Relaxed structures: amorphous SiO2/HfO2 with an oxide layer of 50% V and 50% Yb

Each slab has the added oxide between SiO2 below and HfO2 above. Learned potentials melted, quenched and relaxed it. DFT then relaxed only its middle, for up to 12 steps.

A slab (Hf24O112Si24V4Yb4), relaxed in r2SCAN:
168
Lattice="10.5 0 0 0 10.5 0 0 0 30" pbc="T T F"
O 7.008 1.477 5.499
O 7.602 4.289 5.532
O 7.91 9.407 5.584
O 3.692 1.853 5.699
O 3.615 4.779 5.799
O 8.846 6.849 5.757
O 2.352 7.379 5.874
O 5.194 10.15 5.903
O 0.074 8.82 6.107
Si 6.789 10.482 6.143
O 2.514 9.981 6.201
Si 7.038 2.917 6.268
Si 9.007 8.393 6.31
Si 7.943 5.652 6.404
Si 3.836 0.393 6.453
Si 3.943 3.288 6.453
Si 2.973 6.073 6.622
Si 1.629 8.667 6.595
O 6.534 6.389 6.716
O 5.534 3.272 6.809
O 8.116 2.613 7.434
O 1.665 5.462 7.373
O 4.109 6.675 7.628
O 2.869 3.189 7.683
O 8.678 5.124 7.768
O 6.96 10.434 7.764
O 8.649 8.45 7.908
O 0.127 3.354 7.987
Si 5.672 6.67 8.047
O 3.984 0.674 8.058
Si 1.584 4.051 8.151
O 1.655 8.47 8.221
Si 9.042 3.619 8.282
O 6.181 8.06 8.743
Si 7.398 9.168 8.684
O 5.913 5.393 9.016
Si 3.587 0.338 9.595
O 1.926 4.29 9.74
Si 2.236 8.317 9.709
O 2.573 6.777 9.835
O 3.564 9.215 9.827
O 8.741 3.439 9.852
O 2.16 0.885 10.079
O 7.856 9.564 10.15
Si 5.621 4.926 10.535
O 4.788 0.889 10.551
O 5.681 3.326 10.581
Si 2.583 5.429 10.67
O 1.208 8.597 10.959
O 4.144 5.309 11.098
O 8.838 1.194 11.331
Si 9.146 2.79 11.286
Si 4.886 2.224 11.471
O 6.792 5.591 11.475
Si 8.344 10.178 11.539
O 0.169 3.014 11.638
Yb 1.675 1.665 11.934
O 3.458 2.661 12.04
O 1.613 5.626 11.956
O 9.524 9.276 12.174
O 8.202 3.53 12.407
O 9.347 5.86 12.431
Si 0.561 8.87 12.399
Si 7.894 5.099 12.537
O 7.138 10.117 12.594
O 5.881 1.949 12.723
Si 0.395 5.926 12.931
O 1.323 10.084 13.185
O 0.548 7.525 13.424
Si 6.431 0.707 13.544
O 7.215 5.423 14.021
O 5.083 10.387 14.088
O 1.198 2.166 14.208
O 0.6 4.917 14.197
O 7.312 1.123 14.793
Si 1.193 3.599 14.92
Yb 1.209 0.246 15.192
V 7.427 6.291 15.541
O 7.983 7.864 15.455
O 3.772 8.502 15.564
O 2.607 3.838 15.658
V 4.553 10.038 15.679
O 9.775 10.019 15.77
O 3.267 0.56 16.04
O 0.164 3.338 16.214
O 8.964 5.576 16.191
Yb 10.058 7.926 16.219
Yb 8.101 0.572 16.556
O 3.855 5.906 16.688
O 6.348 6.099 16.788
O 5.903 9.961 16.819
O 8.184 2.801 16.888
O 1.085 6.526 16.905
O 1.377 9.194 16.888
O 4.823 3.156 17.036
V 9.294 4.013 16.975
V 3.531 4.289 17.095
Hf 2.8 7.639 17.068
O 2.176 4.485 18.352
O 9.795 0.585 18.483
O 9.751 7.949 18.454
O 4.325 8.028 18.486
O 7.147 0.957 18.552
O 9.818 4.477 18.587
O 7.12 4.422 18.702
O 4.641 0.957 18.806
O 6.966 7.969 18.765
Hf 5.875 2.703 18.913
O 4.612 4.559 18.914
O 1.811 7.781 18.946
Hf 0.538 9.58 18.861
Hf 0.799 6.01 18.964
Hf 6.04 6.148 18.981
Hf 5.931 9.758 18.974
O 2.17 9.945 19.967
Hf 8.649 1 20.149
O 2.196 2.538 20.177
Hf 8.497 7.943 20.184
Hf 3.351 0.993 20.301
Hf 3.178 4.232 20.268
Hf 8.536 4.3 20.262
Hf 3.348 7.895 20.282
O 7.36 2.619 20.373
O 7.478 6.157 20.431
O 7.464 9.761 20.381
O 2.198 5.993 20.463
O 9.994 6.182 20.574
O 4.789 6.437 20.643
O 9.997 9.551 20.642
O 4.738 2.717 20.68
O 9.817 2.675 20.71
O 4.688 9.58 20.665
O 3.559 0.933 22.327
O 8.808 0.915 22.326
O 3.559 4.427 22.32
O 8.809 4.416 22.321
O 3.558 7.935 22.323
O 8.808 7.919 22.324
O 0.838 0.926 22.522
O 6.088 0.924 22.519
O 0.838 4.423 22.522
O 6.088 4.424 22.516
O 0.836 7.928 22.523
O 6.088 7.927 22.518
Hf 4.972 2.674 22.805
Hf 10.224 2.673 22.808
Hf 4.976 6.175 22.802
Hf 10.226 6.173 22.807
Hf 4.971 9.676 22.809
Hf 10.222 9.675 22.811
Hf 2.308 0.928 23.913
Hf 7.557 0.919 23.91
Hf 2.313 4.426 23.908
Hf 7.561 4.418 23.906
Hf 2.31 7.929 23.91
Hf 7.559 7.919 23.909
O 1.163 2.678 24.338
O 3.606 2.682 24.282
O 6.412 2.672 24.333
O 8.853 2.667 24.279
O 1.168 6.178 24.333
O 3.609 6.179 24.274
O 6.415 6.172 24.33
O 8.858 6.163 24.279
O 1.161 9.681 24.339
O 3.604 9.68 24.284
O 6.411 9.672 24.337
O 8.853 9.664 24.285

A slab (Hf24O112Si24V4Yb4), relaxed in r2SCAN:
168
Lattice="10.5 0 0 0 10.5 0 0 0 30" pbc="T T F"
O 9.705 2.914 5.547
O 0.666 5.363 5.465
O 2.442 7.147 5.835
O 4.953 0.424 5.906
O 10.183 0.298 5.974
O 7.594 1.298 5.986
O 0.193 8.203 6.072
O 2.316 9.972 6.072
Si 9.18 1.547 6.324
Si 10.303 4.247 6.281
O 4.221 5.457 6.314
Si 0.956 6.766 6.289
O 5.508 2.968 6.441
O 4.506 8.368 6.534
Si 0.749 9.684 6.537
Si 6.073 1.426 6.588
O 6.653 5.391 6.579
Si 3.874 9.891 6.609
O 9.153 5.271 6.74
Si 3.725 6.947 6.771
Si 5.353 4.503 6.958
O 0.578 3.699 7.602
Si 7.882 5.614 7.584
O 9.308 1.839 7.923
O 0.909 6.389 7.888
O 6.154 0.969 8.154
O 7.91 7.113 8.235
O 0.769 9.697 8.171
O 3.804 10.355 8.173
O 3.369 6.848 8.367
O 5.13 4.514 8.579
Si 10.492 2.656 8.698
O 7.689 4.542 8.805
Si 4.909 0.551 9.123
O 1.204 1.643 9.076
Si 2.011 6.292 9.074
Si 1.038 0.068 9.531
Si 6.309 4.56 9.683
O 4.259 1.866 9.835
O 2.225 4.893 9.827
Si 7.591 7.059 9.938
O 9.936 3.388 9.99
O 1.685 7.444 10.175
O 6.346 6.051 10.291
O 2.367 9.956 10.257
O 7 8.466 10.397
O 5.502 10.348 10.374
O 10.373 0.003 10.719
O 6.141 3.418 10.794
O 4.291 8.144 10.799
Si 2.708 8.478 10.849
O 8.705 6.739 11.075
Si 5.659 8.956 11.098
Si 4.798 2.573 11.191
Si 2.489 4.651 11.443
Si 10.129 3.51 11.582
O 3.647 3.553 11.707
O 1.103 3.99 11.964
O 9.004 4.464 12.156
O 2.828 6.005 12.186
Si 10.335 0.566 12.275
O 9.836 2.106 12.299
O 5.211 1.568 12.404
O 2.333 8.626 12.44
Si 8.893 6.022 12.564
O 1.431 0.643 12.722
O 5.804 9.398 12.653
O 10.197 6.639 13.222
Si 5.217 0.258 13.329
Si 2.241 9.954 13.413
O 9.523 0.01 13.538
O 7.661 5.862 13.699
Yb 1.653 6.82 13.718
O 3.717 10.411 13.833
O 5.367 4.265 14.268
O 2.251 4.636 14.46
O 1.478 9.242 14.612
O 6.066 0.51 14.708
O 7.936 3.158 14.808
V 7.032 4.577 14.798
V 3.741 3.961 15.027
Yb 9.482 1.454 15.137
O 3.575 2.274 15.269
O 7.136 8.376 15.411
O 1.741 6.951 15.89
V 6.904 9.891 15.862
O 9.756 5.512 16.027
O 0.415 2.753 16.078
O 6.691 4.984 16.437
Yb 1.334 4.861 16.507
Hf 1.329 8.794 16.52
O 8.312 0.181 16.56
O 3.629 4.584 16.57
O 0.277 0.187 16.759
Yb 4.307 1.107 16.865
O 9.769 8.309 16.875
O 3.074 9.637 17.061
O 5.762 9.965 17.181
V 9.524 6.576 17.278
Hf 0.856 1.852 17.809
O 5.249 2.614 18.029
O 0.504 6.412 18.193
O 8.327 5.932 18.339
O 2.706 1.337 18.416
O 1.121 3.776 18.394
Hf 6.417 4.391 18.402
Hf 9.363 9.851 18.359
O 7.958 3.227 18.515
O 7.839 8.42 18.59
O 1.044 9.071 18.681
O 4.45 8.12 18.993
O 9.974 1.18 19.074
Hf 3.07 9.7 19.074
Hf 6.198 9.486 19.18
O 4.49 4.628 19.345
O 7.68 0.315 19.416
O 4.677 0.353 19.605
Hf 4.379 2.58 19.896
O 6.411 5.916 19.922
Hf 8.251 2.145 20.076
Hf 0.89 7.513 20.123
Hf 0.946 4.438 20.227
O 2.352 6.022 20.186
Hf 4.414 6.485 20.214
Hf 8.114 7.031 20.163
O 10.003 6.01 20.478
O 9.64 8.586 20.464
O 6.283 2.986 20.559
O 2.63 3.287 20.687
O 9.807 3.309 20.697
O 6.405 8.338 20.746
O 2.576 8.613 20.694
O 0.983 1.957 22.294
O 4.486 1.954 22.289
O 7.984 1.958 22.289
O 0.991 7.208 22.276
O 4.486 7.206 22.287
O 7.985 7.208 22.28
O 0.991 4.482 22.478
O 4.488 4.482 22.479
O 7.989 4.486 22.477
O 0.989 9.737 22.473
O 4.49 9.733 22.486
O 7.987 9.736 22.48
Hf 2.739 3.367 22.773
Hf 6.238 3.368 22.768
Hf 9.737 3.37 22.774
Hf 2.738 8.619 22.765
Hf 6.239 8.62 22.77
Hf 9.738 8.623 22.759
Hf 0.987 0.702 23.874
Hf 4.489 0.705 23.875
Hf 7.988 0.707 23.873
Hf 0.991 5.959 23.862
Hf 4.49 5.953 23.87
Hf 7.989 5.958 23.865
O 2.738 1.999 24.249
O 6.236 1.999 24.244
O 6.242 7.248 24.242
O 2.733 7.251 24.24
O 9.739 7.254 24.23
O 9.731 2.003 24.251
O 2.741 4.809 24.294
O 6.239 4.807 24.293
O 9.74 4.813 24.292
O 2.735 10.056 24.293
O 6.241 10.057 24.301
O 9.74 10.059 24.29

A slab (Hf24O112Si24V4Yb4), relaxed in r2SCAN:
168
Lattice="10.5 0 0 0 10.5 0 0 0 30" pbc="T T F"
O 9.567 7.525 5.338
O 6.724 8.22 5.317
O 1.742 6.793 5.794
O 4.538 7.1 5.838
Si 8.147 7.855 6.106
Si 0.199 6.823 6.316
Si 5.357 8.448 6.255
O 7.968 3.675 6.487
O 10.166 5.298 6.566
Si 3.17 6.574 6.566
O 4.016 9.436 6.597
O 6.979 1.038 6.779
O 5.403 3.307 6.767
O 3.407 5.007 6.818
O 8.493 9.266 6.888
O 7.877 6.436 6.951
Si 6.842 2.643 7.115
Si 8.683 5.002 7.172
O 6.141 8.973 7.612
Si 7.304 10.127 7.6
Si 4.506 4.257 7.733
O 0.11 7.643 7.718
O 3.148 7.397 7.971
Si 3.329 9.028 8.046
O 1.824 9.548 8.295
O 5.345 5.358 8.647
O 6.963 2.756 8.725
O 3.683 3.305 8.745
O 8.854 4.557 8.746
Si 0.592 8.653 8.882
O 7.638 0.006 9.126
O 9.391 1.949 9.372
O 4.172 9.455 9.361
O 10.077 9.801 9.366
Si 8.331 3.192 9.492
Si 9.032 0.418 9.91
O 0.924 7.675 10.11
Si 5.414 5.817 10.195
Si 3.514 3.673 10.31
O 2.152 4.552 10.462
O 6.984 6.009 10.478
O 4.539 7.129 10.544
Si 4.342 8.723 10.798
O 4.725 4.54 10.957
O 7.961 3.354 11.054
O 3.381 2.312 11.231
O 9.064 7.396 11.303
O 8.982 0.457 11.549
Si 0.158 7.513 11.516
O 10.399 3.832 11.556
O 2.991 9.019 11.651
O 5.57 9.272 11.674
Si 1.216 4.699 11.767
Si 7.79 6.495 11.801
O 0.868 6.207 12.198
Si 8.925 3.83 12.274
O 0.495 8.838 12.384
O 8.507 5.339 12.639
O 6.6 7.07 12.724
Si 1.929 9.493 12.744
O 1.872 0.638 12.831
V 2.699 2.196 12.837
O 2.104 3.917 12.946
Si 6.291 8.65 13.018
O 7.816 9.155 12.99
Si 8.513 0.089 13.103
O 8.979 3.029 13.623
O 7.363 1.043 13.71
O 3.836 2.337 13.99
O 2.33 8.921 14.206
O 5.426 8.817 14.333
O 9.691 10.39 14.262
O 6.501 4.135 14.493
Hf 7.571 2.517 14.977
O 2.118 6.248 15.041
Yb 3.192 4.32 15.111
O 1.312 3.275 15.309
V 1.905 7.83 15.498
O 0.111 8.079 15.637
O 4.779 5.714 15.718
Si 9.645 9.572 15.691
Si 6.311 5.107 15.772
O 7.131 6.519 15.883
O 8.227 8.901 16.02
O 5.891 1.802 16.103
Yb 5.393 7.844 16.133
O 9.16 2.384 16.179
V 0.085 3.321 16.474
O 3.166 8.204 16.602
O 10.11 4.973 16.84
O 3.571 0.73 16.891
Yb 8.917 6.999 16.875
O 10.372 10.242 16.937
O 3.619 3.474 17.006
O 6.851 4.241 17.019
V 4.681 1.91 17.255
O 0.808 2.967 17.992
O 5.469 8.607 18.155
Yb 3.243 9.568 18.485
O 5.353 0.686 18.647
O 1.359 8.304 18.554
O 8.628 8.428 18.617
O 5.2 3.147 18.796
O 1.699 5.491 18.835
O 5.144 5.748 18.755
O 8.619 5.862 18.766
O 1.598 0.384 18.881
O 8.559 0.481 18.89
O 8.633 3.338 18.889
Hf 3.513 4.519 18.934
Hf 10.384 9.762 18.941
Hf 6.91 4.373 19.08
Hf 10.298 4.501 19.079
Hf 6.945 9.726 19.065
O 3.161 2.978 20.129
O 3.437 8.147 20.135
Hf 1.611 7.109 20.189
Hf 8.677 1.883 20.314
Hf 5.128 7.063 20.292
Hf 8.643 7.169 20.335
Hf 1.625 1.677 20.35
Hf 5.119 1.779 20.359
O 6.832 8.245 20.446
O 0.027 2.991 20.459
O 10.364 8.252 20.512
O 6.872 2.929 20.575
O 3.481 5.668 20.732
O 6.892 5.697 20.727
O 10.354 5.739 20.718
O 6.771 0.397 20.761
O 3.449 0.516 20.773
O 10.346 0.461 20.751
O 1.63 1.594 22.407
O 5.142 1.595 22.404
O 8.636 1.601 22.404
O 1.639 6.843 22.399
O 5.134 6.846 22.401
O 8.634 6.848 22.399
O 1.636 4.314 22.595
O 5.135 4.316 22.591
O 8.635 4.321 22.599
O 1.633 9.566 22.596
O 5.135 9.568 22.601
O 8.634 9.571 22.595
Hf 3.384 0.18 22.887
Hf 6.885 0.186 22.889
Hf 10.384 0.186 22.888
Hf 3.385 5.432 22.882
Hf 6.884 5.434 22.882
Hf 10.387 5.433 22.882
Hf 1.634 2.847 23.99
Hf 5.136 2.849 23.986
Hf 8.635 2.848 23.99
Hf 1.634 8.094 23.985
Hf 5.134 8.095 23.988
Hf 8.634 8.098 23.984
O 3.387 1.551 24.356
O 6.889 1.553 24.364
O 10.382 1.552 24.365
O 3.386 3.993 24.412
O 6.882 3.997 24.411
O 10.386 3.995 24.413
O 3.385 6.799 24.357
O 6.884 6.802 24.356
O 10.387 6.802 24.353
O 3.381 9.242 24.415
O 6.885 9.244 24.414
O 10.383 9.243 24.412

A slab (Hf24O112Si24V4Yb4), relaxed in r2SCAN:
168
Lattice="10.5 0 0 0 10.5 0 0 0 30" pbc="T T F"
O 8.241 4.316 5.43
O 0.232 5.026 5.55
O 5.349 4.508 5.563
O 10.277 2.437 5.952
O 2.716 5.594 5.963
O 0.695 7.567 6.02
Si 9.689 3.949 6.136
Si 6.854 4.629 6.245
O 0.072 10.287 6.198
O 8.18 1.117 6.392
Si 1.188 6.043 6.367
O 2.595 9.152 6.379
Si 3.985 4.705 6.489
O 5.634 1.477 6.612
O 3.477 3.138 6.727
Si 0.996 9.025 6.686
Si 9.772 1.103 6.75
O 6.851 6.189 6.755
O 5.046 8.304 7.191
Si 7.044 1.832 7.307
Si 4.295 1.884 7.424
O 6.988 3.467 7.396
Si 3.743 9.258 7.528
O 3.729 0.395 7.742
O 4.532 5.652 7.739
Si 5.669 6.847 7.694
O 9.613 4.097 7.763
O 0.929 5.877 7.978
O 0.747 9.041 8.297
O 9.845 1.242 8.402
O 7.288 1.22 8.803
O 4.702 2.615 8.809
Si 10.188 5.199 8.801
O 3.22 8.6 8.921
O 8.412 9.155 9
O 8.946 6.193 9.086
O 6.398 7.083 9.119
Si 8.617 0.368 9.251
Si 8.056 7.561 9.474
Si 1.76 8.923 9.59
O 2.413 3.188 9.839
Si 3.952 2.784 10.24
O 0.138 4.506 10.155
O 5.059 9.924 10.273
O 2.183 10.338 10.299
O 1.359 7.827 10.68
O 8.84 0.676 10.814
Si 1.154 3.439 10.79
O 4.606 3.996 11.034
Si 3.699 10.413 10.986
O 7.847 7.762 11.067
O 3.875 1.517 11.247
O 0.47 2.082 11.263
Yb 5.474 8.142 11.267
O 4.23 6.458 11.803
Si 9.502 1.743 11.873
O 8.779 3.17 12.127
O 1.664 4.24 12.137
Si 5.017 5.057 12.156
O 6.63 5.061 12.23
O 3.613 9.246 12.182
Yb 2.375 7.576 12.463
Si 7.949 7.777 12.757
O 8.828 6.453 13.131
O 6.403 7.881 13.109
O 9.682 0.954 13.278
O 8.687 9.119 13.256
Hf 8.143 4.549 13.399
O 4.567 4.582 13.651
O 7.067 0.82 13.813
V 1.511 4.503 13.841
O 0.643 7.907 13.788
Si 8.465 0.068 13.935
O 2.331 5.904 14.085
O 10.339 4.936 14.412
O 8.463 3.126 14.927
O 1.738 3.171 14.882
V 10.41 6.876 14.883
O 6.815 5.257 15.022
Si 5.239 4.791 15.122
O 8.665 0.036 15.602
Yb 6.766 1.855 15.63
O 8.916 7.386 15.558
O 5.092 3.313 15.799
O 4.317 5.872 15.926
Hf 10.135 3.37 16.105
O 0.926 6.814 16.24
O 3.284 0.905 16.289
O 5.852 0.069 16.37
O 3.567 8.462 16.479
O 0.346 9.289 16.595
O 10.491 1.453 16.802
Yb 2.969 2.998 16.793
Hf 7.709 6.33 16.816
Si 9.775 10.463 16.788
V 4.304 10.198 16.855
O 9.095 4.759 17.01
Si 4.527 7.124 16.965
O 6.072 7.567 16.968
O 1.116 4.237 17.174
Hf 1.664 8.208 17.622
O 6.25 5.197 17.698
O 7.103 2.614 17.779
O 3.626 6.803 18.287
O 9.219 10.408 18.351
O 2.12 2.193 18.51
O 4.321 3.323 18.517
V 6.032 3.729 18.496
O 8.817 6.673 18.456
O 4.311 10.189 18.541
Hf 0.013 5.079 18.762
O 9.89 3 18.924
O 1.596 9.814 18.884
O 1.122 6.903 19.021
Hf 0.482 1.21 19.126
O 6.736 4.111 20.013
O 1.66 4.617 19.953
O 6.964 8.461 19.994
O 7.127 1.255 20.128
Hf 8.316 2.835 20.216
Hf 3.008 2.998 20.197
Hf 2.895 6.362 20.174
Hf 8.102 10.081 20.166
Hf 3.113 10.236 20.236
Hf 8.163 6.952 20.293
O 9.324 4.973 20.541
O 3.635 8.284 20.637
O 9.577 1.168 20.696
O 1.701 1.277 20.686
O 4.23 1.369 20.704
O 4.083 4.843 20.697
O 9.44 8.357 20.71
O 3.007 3.068 22.317
O 8.256 3.061 22.318
O 3.005 6.563 22.317
O 8.255 6.565 22.317
O 3.005 10.061 22.316
O 8.255 10.064 22.318
O 0.286 3.062 22.513
O 5.534 3.063 22.515
O 0.284 6.559 22.514
O 5.534 6.564 22.512
O 0.282 10.061 22.514
O 5.535 10.064 22.514
Hf 4.423 1.312 22.798
Hf 9.671 1.313 22.8
Hf 4.42 4.813 22.8
Hf 9.671 4.81 22.8
Hf 4.42 8.314 22.799
Hf 9.67 8.31 22.799
Hf 1.758 3.062 23.903
Hf 7.008 3.062 23.904
Hf 1.758 6.56 23.903
Hf 7.006 6.563 23.902
Hf 1.757 10.06 23.901
Hf 7.009 10.063 23.904
O 0.613 1.312 24.326
O 3.055 1.314 24.269
O 5.862 1.312 24.329
O 8.305 1.316 24.275
O 0.611 4.811 24.33
O 3.054 4.816 24.276
O 5.861 4.814 24.327
O 8.302 4.813 24.272
O 0.614 8.31 24.324
O 3.055 8.312 24.274
O 5.863 8.315 24.326
O 8.306 8.313 24.276

A slab (Hf24O112Si24V4Yb4), relaxed in r2SCAN:
168
Lattice="10.5 0 0 0 10.5 0 0 0 30" pbc="T T F"
O 6.974 1.133 5.385
O 1.548 0.157 5.609
O 4.211 0.313 5.566
O 9.504 0.503 5.575
O 8.792 3.213 5.575
Si 8.408 1.641 5.974
O 10.424 8.464 6.103
Si 5.689 0.572 6.236
O 9.564 5.928 6.223
Si 2.854 0.858 6.281
Si 0.152 10.073 6.268
O 3.076 2.492 6.356
Si 8.686 4.574 6.52
O 7.142 5.053 6.502
O 6.045 9.573 6.73
Si 9.586 7.378 7
O 4.683 4.481 7.118
O 8.088 7.968 7.099
O 5.433 1.809 7.272
Si 4.251 2.934 7.418
O 8.391 1.663 7.608
Si 5.97 5.375 7.565
O 5.741 6.997 7.644
Si 6.633 8.383 7.643
O 2.651 0.529 7.892
O 0.504 2.255 7.947
O 0.215 10.229 7.904
O 9.149 4.119 8.014
Si 9.465 2.589 8.41
Si 1.196 0.878 8.525
O 10.138 7.206 8.533
O 3.826 2.789 8.957
O 6.43 4.784 9.001
O 6.766 9.087 9.085
O 9.391 1.996 9.956
O 1.332 1.074 10.107
Si 10.22 6.687 10.061
O 10.312 5.061 10.24
Si 3.63 3.481 10.414
Si 6.172 9.636 10.472
O 2.149 4.05 10.648
Si 6.146 5.132 10.57
O 5.991 0.738 10.654
O 4.575 4.767 10.675
O 1.062 7.294 10.778
O 6.43 6.698 10.888
O 4.719 8.976 10.888
Si 0.057 1.538 11.024
O 8.986 7.184 10.991
Si 0.742 4.341 11.38
O 3.98 2.313 11.472
O 7.06 4.321 11.641
O 7.268 9.115 11.551
Si 7.582 7.526 11.69
O 0.032 0.169 11.949
O 0.253 2.883 11.904
Si 5.227 1.408 11.951
O 2.528 9.535 12.242
Si 1.383 6.947 12.341
Si 4.166 9.236 12.395
O 0.804 5.433 12.597
O 2.88 6.994 12.821
O 4.674 0.199 12.876
O 6.21 2.248 12.879
Si 6.518 3.831 13.136
O 0.539 8.174 13.197
V 1.076 9.82 13.175
O 7.454 7.299 13.3
O 5.227 4.709 13.489
O 4.958 8.253 13.472
O 0.121 0.511 14.301
Yb 4.158 6.212 14.331
Si 6.424 8.096 14.297
O 7.551 3.838 14.379
O 0.765 3.194 14.717
O 2.211 9.877 14.693
O 6.953 9.512 14.802
O 5.918 7.104 15.482
O 8.205 1.185 15.586
V 9.794 0.479 15.755
O 3.628 5.016 15.984
O 5.67 2.008 16.106
O 2.908 7.651 16.119
Hf 7.477 3.189 16.231
O 9.646 9.303 16.182
V 2.994 9.404 16.183
V 0.732 3.342 16.299
O 4.651 9.871 16.269
Hf 6.51 0.122 16.362
O 1.057 5.043 16.636
O 9.361 3.696 16.679
O 2.375 2.598 16.828
Hf 4.306 3.356 16.941
O 0.056 1.432 16.952
O 6.13 4.469 17.017
O 8.556 6.907 17
Si 8.879 8.456 17.386
Hf 2.698 6.1 17.488
O 2.291 10.098 17.535
Yb 6.341 6.556 17.56
O 7.441 9.219 17.601
O 7.468 1.769 17.975
Yb 9.788 5.39 18.006
O 3.558 4.505 18.475
O 4.289 7.053 18.493
O 1.133 6.637 18.602
Yb 2.023 1.531 18.714
O 9.839 8.584 18.652
O 4.388 2.206 18.771
O 0.452 3.408 18.815
O 8.002 4.483 19.053
Hf 9.367 1.877 19.355
Hf 6.206 1.412 19.535
O 7.366 7.117 19.46
O 5.728 10.088 19.5
O 0.335 0.73 19.558
O 8.011 0.579 20.205
Hf 0.365 7.743 20.156
O 9.961 5.829 20.312
Hf 4.075 3.836 20.366
Hf 7.341 9.062 20.368
O 5.463 5.402 20.496
Hf 4.032 7.034 20.483
Hf 0.816 4.284 20.599
Hf 7.528 5.456 20.605
O 2.65 5.385 20.678
O 2.322 2.79 20.79
O 2.279 8.007 20.867
O 5.739 2.745 20.97
O 9.549 3.018 20.966
O 5.694 8.046 21.062
O 9.145 8.232 21.06
O 0.539 4.178 22.609
O 4.031 4.178 22.606
O 7.542 4.176 22.609
O 0.537 9.426 22.602
O 4.035 9.425 22.601
O 7.543 9.425 22.603
O 0.535 1.649 22.804
O 4.033 1.649 22.801
O 7.539 1.648 22.798
O 0.534 6.897 22.802
O 4.037 6.898 22.802
O 7.535 6.896 22.798
Hf 2.285 2.765 23.093
Hf 5.786 2.762 23.085
Hf 9.287 2.766 23.091
Hf 2.285 8.012 23.084
Hf 5.787 8.012 23.086
Hf 9.286 8.014 23.084
Hf 0.535 0.174 24.189
Hf 4.035 0.173 24.188
Hf 7.538 0.177 24.188
Hf 0.535 5.427 24.195
Hf 4.034 5.426 24.193
Hf 7.535 5.428 24.192
O 2.284 1.32 24.619
O 5.786 1.321 24.611
O 9.285 1.323 24.618
O 2.287 4.13 24.569
O 5.782 4.131 24.557
O 9.29 4.132 24.567
O 2.284 6.574 24.616
O 5.787 6.574 24.619
O 9.282 6.575 24.616
O 2.288 9.377 24.558
O 5.787 9.38 24.557
O 9.289 9.38 24.559
